Relaxed point defects in LiTaO2 (P63/mmc)

Each is one defect in a periodic cell, named by the atoms that it adds and removes. Nearby atoms may have rearranged, and its site needn't be the most stable one. Unless it was free, the lattice is the bulk crystal's, which may come from another functional.

One interstitial Mg atom (Li18MgO36Ta18), relaxed in r2SCAN with the lattice free:
73
Lattice="-4.273 -7.5097 -0.0187 -8.6401 0.0544 -0.0186 -0.0217 -0.0124 -10.6204" pbc="T T T"
Li -7.111 -7.462 -10.635
Li -4.277 -2.476 -10.63
Li -10.013 -2.437 -10.635
O -11.447 -6.616 -9.351
O -8.573 -6.629 -9.344
O -5.687 -6.649 -9.347
O -4.266 -4.154 -9.341
O -10.022 -4.12 -9.344
O -7.149 -4.134 -9.35
O -8.596 -1.61 -9.347
O -5.725 -1.627 -9.341
O -2.843 -1.648 -9.337
Ta -10.012 -5.787 -7.999
Ta -7.128 -5.797 -8.005
Ta -4.251 -5.818 -7.998
Ta -8.579 -3.284 -8.005
Ta -5.712 -3.304 -8.007
Ta -2.826 -3.324 -8
Ta -7.158 -0.783 -7.998
Ta -4.286 -0.795 -8
Ta -1.402 -0.816 -7.999
O -2.852 -1.653 -6.685
O -5.676 -6.666 -6.597
O -11.471 -6.629 -6.623
O -8.574 -6.625 -6.644
O -4.273 -4.152 -6.637
O -10.018 -4.123 -6.644
O -7.147 -4.133 -6.637
O -8.605 -1.593 -6.597
O -5.727 -1.635 -6.637
Li -7.202 -7.027 -5.391
Li -9.681 -2.733 -5.391
Li -4.586 -2.654 -5.438
Li -9.931 -7.455 -5.332
Mg -12.867 -7.435 -5.342
Li -8.578 -4.959 -5.313
Li -11.416 -4.883 -5.331
Li -5.701 -4.92 -5.31
Li -7.105 -2.487 -5.31
Li -2.781 -1.612 -4.96
O -4.22 -5.831 -4.064
O -7.154 -0.749 -4.064
O -9.97 -5.763 -4.035
O -7.093 -5.763 -4.021
O -8.532 -3.271 -4.021
O -5.676 -3.284 -4.032
O -2.775 -3.242 -4.027
O -4.189 -0.792 -4.027
O -1.377 -0.801 -4.033
Ta -11.413 -6.596 -2.672
Ta -8.537 -6.614 -2.661
Ta -9.991 -4.096 -2.661
Ta -7.107 -4.11 -2.654
Ta -4.23 -4.13 -2.661
Ta -5.686 -1.609 -2.661
Ta -5.659 -6.63 -2.642
Ta -8.566 -1.596 -2.642
Ta -2.802 -1.624 -2.561
O -9.974 -5.765 -1.319
O -7.094 -5.779 -1.303
O -4.211 -5.796 -1.304
O -8.546 -3.264 -1.303
O -5.662 -3.276 -1.308
O -2.791 -3.315 -1.275
O -7.119 -0.759 -1.304
O -4.261 -0.77 -1.275
O -1.347 -0.785 -1.248
Li -12.848 -7.424 -0.04
Li -9.974 -7.445 -0.038
Li -5.662 -4.961 -0.028
Li -11.429 -4.925 -0.038
Li -8.549 -4.942 -0.029
Li -7.121 -2.433 -0.028
